Relaxed surfaces of AlIn8Ga3As12 (I-4)

Miller indices refer to the conventional cell with roughly a = 6.0 Å, c = 35.7 Å. A slab's termination, or an adsorbate's site, needn't be the most stable one. Unless it was free, the lattice is the bulk crystal's, which may come from another functional.

A (110) slab (3 Al, 36 As, 9 Ga and 24 In atoms), relaxed in r2SCAN with the first 24 atoms held:
72
Lattice="8.4347 0 0 -4.2174 17.8428 0 0 0 25.0922" pbc="T T F"
As 4.325 1.445 11.387
In 2.109 2.897 11.486
Ga 6.326 2.895 11.486
As 0.109 7.476 11.501
As 4.108 7.476 11.471
In -2.109 8.921 11.486
Ga 2.109 8.921 11.486
As -0.11 13.502 11.51
As 4.327 13.502 11.463
Ga -2.109 14.948 11.486
In 2.109 14.945 11.486
As -0.108 1.445 11.585
As 6.302 4.341 13.485
As 2.124 10.366 13.486
As -2.208 16.398 13.487
Al 0 0 13.595
In 4.217 0 13.595
In 0 5.882 13.595
In 4.217 5.935 13.595
In 0 11.908 13.595
In 4.217 11.961 13.595
As 2.132 4.341 13.705
As -2.124 10.366 13.704
As 2.208 16.398 13.703
As 0.123 1.34 6.999
As -0.126 7.335 6.984
As 4.344 7.33 6.997
As 0.122 13.316 6.982
As 4.083 13.382 7.005
As 4.087 1.232 7.179
In 6.324 2.497 7.746
In 2.107 8.53 7.7
Ga 6.328 8.523 7.746
In -2.09 14.541 7.701
Ga 2.101 2.495 7.792
Ga 2.075 14.537 7.754
In 0.01 0.035 9.321
Al 4.211 0.03 9.332
As 2.098 4.396 9.29
In -0.006 5.991 9.28
In 4.228 5.959 9.279
As -2.109 10.404 9.28
In 0.002 11.996 9.296
In 4.206 11.982 9.271
As 2.011 16.422 9.285
As 6.342 4.405 9.527
As 2.101 10.414 9.517
As -2.009 16.426 9.518
As 0.103 1.49 15.563
As -0.106 7.508 15.696
As 4.32 7.507 15.726
As 0.107 13.53 15.685
As 4.114 13.531 15.74
As 4.113 1.494 15.774
In 6.334 2.947 15.766
Ga 2.099 2.95 15.768
Ga -2.11 8.974 15.78
In 2.107 8.969 15.775
In -2.102 14.986 15.763
Ga 2.106 14.994 15.771
Al -0.037 17.445 17.29
In -0.03 5.518 17.371
In 4.237 5.481 17.366
In 0.027 11.544 17.37
In 4.193 11.514 17.386
In 4.234 17.454 17.372
As 2.089 4.122 17.938
As -2.098 10.155 17.947
As 1.981 16.218 17.915
As 6.335 4.167 18.136
As 2.098 10.198 18.143
As -1.993 16.263 18.103

A (100) slab (4 Al, 48 As, 12 Ga and 32 In atoms), relaxed in r2SCAN:
96
Lattice="5.9643 0 0 0 35.6857 0 0 0 26.2556" pbc="T T F"
As 2.039 8.166 7.029
As 4 9.759 7.053
As 3.903 33.504 7.149
As 3.973 21.433 7.208
As 1.954 31.9 7.166
As 2.069 19.763 7.345
Ga 0.04 8.945 8.481
In 5.079 27.723 8.637
Ga 5.922 32.723 8.602
In 0.883 1.874 8.659
In 5.109 16.066 8.711
Ga 0.01 20.663 8.654
In 2.752 6.401 8.81
In 3.069 35.339 8.819
In 3.27 11.506 8.85
In 2.753 30.092 8.887
Al 2.911 18.197 9.021
In 3.266 23.208 8.989
As 1.641 4.291 9.938
As 4.404 13.588 9.997
As 4.772 7.445 10.053
As 1.269 10.411 10.082
As 1.586 16.403 10.069
As 4.346 25.357 10.088
As 1.507 28.106 10.111
As 4.533 1.415 10.159
As 1.21 22.202 10.215
As 4.702 31.234 10.181
As 1.188 34.185 10.235
As 4.661 19.292 10.275
Ga 3.083 2.969 11.484
In 3.03 8.924 11.524
Ga 2.928 14.866 11.534
In 0.116 5.75 11.559
In 5.861 12.039 11.598
Ga 2.921 26.69 11.638
In 3.02 32.753 11.596
In 2.914 20.752 11.709
In 5.867 23.913 11.699
Al 5.864 35.675 11.681
In 0.144 17.779 11.831
In 0.117 29.654 11.754
As 1.49 1.504 12.814
As 4.43 4.361 13.021
As 1.5 13.508 13.014
As 1.458 7.478 13.086
As 4.324 16.31 13.07
As 4.382 28.164 13.091
As 4.564 10.321 13.164
As 4.516 22.204 13.235
As 1.524 25.32 13.169
As 1.482 31.351 13.241
As 4.622 34.153 13.186
As 1.492 19.347 13.442
In 2.838 35.622 14.424
In 0.068 2.909 14.547
In 2.865 11.811 14.502
In 3.079 6.07 14.556
Ga 0.061 8.847 14.618
Al 3.082 17.832 14.575
In 5.927 14.91 14.659
In 2.867 23.593 14.696
In 5.917 26.767 14.732
In 3.086 29.882 14.657
Ga 0.055 32.709 14.722
Ga 5.863 20.812 14.772
As 4.285 1.449 15.98
As 1.772 4.359 16.041
As 1.794 16.342 16.021
As 1.475 10.263 16.145
As 4.244 13.391 16.075
As 4.413 19.258 16.097
As 4.6 7.514 16.168
As 4.174 25.288 16.202
As 1.713 28.254 16.174
As 1.396 34.246 16.187
As 1.341 22.134 16.318
As 4.543 31.43 16.259
Al 0.072 0.355 17.234
In 5.68 5.365 17.266
In 0.229 12.249 17.369
In 5.877 17.496 17.436
In 0.231 24.244 17.445
In 5.676 29.349 17.406
In 3.837 33.909 17.544
Ga 2.972 2.82 17.602
In 3.868 9.88 17.618
In 2.099 19.717 17.597
Ga 3.024 14.88 17.653
Ga 2.942 26.788 17.774
As 0.913 1.92 18.911
As 4.973 3.59 19.047
As 1.028 14.057 19.09
As 5.044 15.662 19.106
As 0.943 26.008 19.226
As 4.947 27.602 19.202

A (106) slab (5 Al, 60 As, 15 Ga and 40 In atoms), relaxed in r2SCAN with the first 24 atoms held:
120
Lattice="5.9643 0 0 0 50.5378 0 0 0 23.0474" pbc="T T F"
As 1.498 0.068 11.381
As 1.424 12.661 11.423
As 1.397 29.433 11.387
Ga 2.982 2.044 11.459
As 1.585 4.078 11.473
In 2.982 6.302 11.506
In 2.982 10.523 11.514
As 1.552 16.991 11.533
As 1.637 21.076 11.549
Al 2.982 23.157 11.514
In 2.982 27.315 11.46
In 2.982 31.534 11.468
As 1.579 33.763 11.497
Ga 2.982 35.792 11.514
As 1.558 37.806 11.547
In 2.982 40.012 11.523
As 1.345 46.355 11.54
In 2.982 48.426 11.514
As 1.403 8.399 11.591
In 2.982 14.781 11.561
Ga 2.982 19.001 11.57
As 1.485 25.13 11.588
In 2.982 44.269 11.569
As 1.43 42.127 11.666
As 1.326 33.647 6.932
As 1.401 4.324 6.998
As 1.435 8.289 7.017
As 1.326 16.925 6.97
As 1.372 38.038 7.026
As 1.163 12.648 7.136
As 1.334 21.286 7.058
As 1.498 25.273 7.115
As 1.403 41.99 7.078
As 1.169 0.005 7.153
As 1.287 29.272 7.165
As 1.175 46.329 7.202
In 2.582 10.532 7.717
In 2.581 14.763 7.747
In 2.569 19.084 7.747
In 2.592 31.482 7.704
In 2.58 35.814 7.679
In 2.566 2.117 7.757
Ga 2.586 6.294 7.762
Ga 2.561 23.223 7.84
Al 2.582 27.326 7.843
Ga 2.574 39.998 7.8
In 2.581 44.211 7.764
In 2.567 48.444 7.83
In 0.041 4.155 9.291
As 4.444 6.296 9.311
In 0.051 8.416 9.284
Ga 0.042 12.652 9.338
In 0.065 16.884 9.315
In 0.037 25.255 9.338
As 4.514 27.435 9.3
Ga 0.04 29.413 9.293
In 0.08 33.674 9.29
In 0.045 37.898 9.338
As 4.443 40.035 9.339
Al 0.04 50.524 9.346
As 4.577 10.628 9.39
As 4.58 14.674 9.437
In 0.043 21.116 9.393
As 4.612 31.454 9.369
In 0.056 42.156 9.371
As 4.562 44.361 9.439
Ga 0.046 46.369 9.399
As 4.64 48.44 9.436
As 4.513 1.968 9.49
As 4.358 23.19 9.47
As 4.443 35.771 9.502
As 4.446 18.985 9.561
As 4.429 2.064 13.476
As 4.505 23.227 13.483
As 4.441 35.797 13.527
As 4.594 6.39 13.609
As 4.577 10.438 13.64
As 4.38 18.981 13.611
Ga 0.042 25.195 13.637
As 4.582 27.22 13.577
As 4.592 40.13 13.638
In 0.046 50.484 13.633
In 0.07 4.164 13.674
Ga 0.047 8.421 13.694
In 0.069 12.638 13.723
As 4.466 14.755 13.736
In 0.043 16.9 13.738
In 0.046 21.058 13.701
In 0.052 29.428 13.699
As 4.429 31.533 13.671
In 0.039 33.663 13.687
Ga 0.046 42.163 13.742
As 4.648 44.241 13.653
Al 0.024 46.329 13.666
As 4.49 48.309 13.675
In 0.061 37.905 13.76
Ga 2.563 48.408 15.143
Al 2.569 18.919 15.226
In 2.563 23.094 15.244
Ga 2.575 31.54 15.227
In 2.577 44.262 15.239
In 2.575 2.037 15.298
In 2.579 6.329 15.284
In 2.589 10.582 15.32
Ga 2.598 14.83 15.269
In 2.578 27.297 15.251
In 2.57 35.708 15.341
In 2.588 40.022 15.319
As 1.288 46.46 15.779
As 1.175 8.455 15.892
As 1.134 25.199 15.858
As 1.202 42.155 15.925
As 1.378 50.356 15.941
As 1.298 4.176 16.043
As 1.432 12.83 16.004
As 1.486 16.875 15.978
As 1.38 20.887 16.005
As 1.434 29.538 15.968
As 1.359 33.491 16.002
As 1.324 37.869 16.104

A (105) slab (3 Al, 36 As, 9 Ga and 24 In atoms), relaxed in r2SCAN with the first 26 atoms held:
72
Lattice="5.9643 0 0 -2.9821 23.2528 0 0 0 27.8573" pbc="T T F"
In 0 2.218 11.534
As 4.327 0.157 11.747
In 2.982 21.335 11.964
In 2.982 17.092 12.305
As 1.43 19.211 12.255
As 1.558 14.897 12.528
Ga 2.982 12.888 12.678
As 1.579 10.866 12.845
In 2.982 8.644 13.018
As 1.397 6.544 13.127
In 2.982 4.441 13.392
As 1.485 2.277 13.717
Al 2.982 0.306 13.822
As -1.345 21.489 14.045
Ga 0 19.425 14.254
As -1.43 17.42 14.399
In 0 15.221 14.627
As -1.558 13.097 14.682
In 0 10.976 14.967
As 4.385 8.868 15.235
In 0 6.772 15.34
As 4.568 4.554 15.509
Ga 0 2.527 15.679
As 4.48 0.552 15.781
In 2.982 21.646 16.111
As 1.345 19.585 16.323
As 4.276 0.002 7.43
As 5.18 4.746 7.604
As 1.423 18.786 7.686
In -0.244 2.148 7.959
As 1.363 14.805 7.986
In 2.62 21.083 8.136
As 1.194 10.447 8.263
Ga 2.588 16.838 8.573
In 2.558 12.639 8.848
As 1.177 5.803 9.031
In 2.41 8.297 9.083
Al 3.197 4.264 9.241
As 1.848 2.147 9.506
Ga 3.082 0.031 9.606
As -1.376 21.304 9.813
In 0.068 19.086 9.966
As -1.516 16.964 10.112
In 0.051 14.83 10.323
In 0.014 10.555 10.675
As -1.534 12.705 10.661
As 4.479 8.305 10.817
Ga -0.04 6.294 11.154
As 4.469 4.373 11.306
In 3.01 17.528 16.519
As 1.496 15.377 16.754
As 1.638 11.144 17.08
In 3.168 13.364 17.058
Ga 3.006 9.106 17.33
As 1.622 7.044 17.409
As 1.443 2.705 17.683
In 3.047 4.818 17.699
In 3.003 0.586 18.037
As -1.513 21.693 18.275
Al -0.076 19.69 18.437
As -1.445 17.619 18.69
In -0.338 11.381 18.784
Ga 0.08 15.642 18.757
In -0.409 7.104 19.08
As -1.386 13.709 19.325
In 5.539 2.778 19.504
As 4.183 9.298 19.487
Ga 2.504 21.795 19.73
In 2.038 17.399 19.877
As 4.295 5.015 20.041
As 4.343 0.614 20.335
As 1.234 19.896 20.493

A (110) slab (6 Al, 72 As, 18 Ga and 48 In atoms), relaxed in r2SCAN:
144
Lattice="8.4347 0 0 0 35.6857 0 0 0 27.19" pbc="T T F"
As 0.126 1.478 6.95
As 4.339 7.433 7.018
As 8.308 7.446 6.992
As 0.124 13.365 7.015
As 4.085 13.433 7.044
As 4.082 1.342 7.156
In 6.347 14.535 7.748
In 6.323 2.53 7.756
Ga 2.1 2.558 7.781
In 2.104 8.594 7.757
Ga 6.326 8.591 7.783
Ga 2.076 14.537 7.795
As 2.126 28.168 8.942
As 6.205 34.238 8.941
As 6.323 22.051 9.027
As 6.316 28.108 9.147
As 2.133 22.006 9.231
As 2.237 34.175 9.172
In 0.02 35.603 9.154
As 2.096 4.473 9.305
In 4.227 6.004 9.277
In 8.423 6.03 9.256
In 0.001 12.009 9.336
In 4.203 11.996 9.316
As 2.022 16.448 9.324
Al 4.214 35.663 9.253
As 6.323 10.453 9.354
As 6.339 4.477 9.548
As 2.099 10.469 9.604
As 6.418 16.434 9.574
In 0.027 29.474 9.741
In 4.253 23.422 9.798
In 8.42 23.393 9.794
In 4.196 29.509 9.766
Al 0.033 17.653 9.983
In 4.194 17.725 9.963
Ga 2.112 32.947 11.223
In 6.326 32.988 11.179
As 4.321 1.555 11.271
In 2.116 26.889 11.264
Ga 6.33 26.894 11.277
As 8.324 1.51 11.425
Ga 2.115 20.943 11.442
In 6.336 20.925 11.429
As 4.327 25.428 11.448
As 8.337 25.428 11.416
As 0.094 31.493 11.382
As 4.127 31.498 11.446
In 2.095 2.973 11.505
Ga 6.333 2.979 11.524
As 0.108 7.576 11.457
As 4.103 7.583 11.45
As 4.326 13.527 11.494
As 8.319 13.546 11.524
As 0.118 19.433 11.543
Ga 2.106 9.02 11.636
In 6.322 9.014 11.617
In 2.115 14.962 11.713
Ga 6.311 14.97 11.714
As 4.114 19.487 11.795
In 4.226 0.08 13.409
Al 8.43 0.093 13.407
As 6.34 28.284 13.361
As 2.007 34.326 13.351
As 6.301 4.463 13.511
As 2.09 22.309 13.485
In -0.001 29.891 13.484
In 4.225 29.853 13.501
In 8.433 6.023 13.576
In 4.213 6.067 13.584
As 2.115 10.447 13.632
As 6.221 16.47 13.633
In 0.005 23.91 13.606
In 4.219 23.866 13.614
As 2.102 28.29 13.558
As 6.431 34.313 13.557
As 2.127 4.467 13.705
In 4.218 12.048 13.706
In 8.427 12.01 13.689
As 6.351 22.306 13.679
As 6.313 10.441 13.829
As 2.21 16.483 13.839
Al 4.223 17.936 13.783
In 8.426 17.923 13.781
As 0.103 1.644 15.395
In 2.102 32.805 15.477
Ga 6.341 32.813 15.476
As 4.099 1.59 15.647
Ga 2.111 26.863 15.554
In 6.33 26.857 15.573
Ga 2.102 3.1 15.748
As 8.325 7.585 15.743
As 0.091 13.655 15.744
In 2.123 20.816 15.685
Ga 6.319 20.821 15.666
As 0.114 25.425 15.74
As 4.109 25.418 15.733
As 4.333 31.389 15.666
As 8.326 31.37 15.696
In 6.316 3.082 15.761
As 4.315 7.585 15.774
As 4.123 13.65 15.808
As 4.328 19.353 15.766
In 2.101 9.047 15.926
Ga 6.322 9.051 15.913
As 8.331 19.398 15.919
Ga 2.106 15.104 15.967
In 6.326 15.145 16.011
Al 4.184 35.496 17.207
In 0.023 35.568 17.227
In 4.232 5.55 17.396
In 8.399 5.579 17.392
In 4.19 11.631 17.45
In 0.021 11.666 17.424
As 6.313 22.32 17.643
As 2.118 28.312 17.586
As 6.234 34.277 17.616
As 6.329 28.296 17.836
Al 0.004 17.82 17.937
As 2.121 22.316 17.885
In 8.425 23.847 17.913
In 4.229 23.873 17.934
In 0.014 29.839 17.874
In 4.216 29.852 17.854
As 2.195 34.291 17.866
As 2.085 4.164 17.959
As 6.336 10.265 18.044
As 1.98 16.333 18.018
In 4.197 17.76 18.036
As 6.329 4.208 18.163
As 2.092 10.326 18.248
As 6.447 16.395 18.249
Ga 2.117 20.401 19.409
In 6.329 20.372 19.434
In 2.113 26.437 19.433
Ga 6.326 26.434 19.407
Ga 2.141 32.38 19.395
In 6.305 32.378 19.442
As 0.135 19.185 20.034
As 0.132 31.276 20.146
As 4.091 19.321 20.24
As 4.344 25.289 20.198
As 8.313 25.276 20.172
As 4.094 31.208 20.175
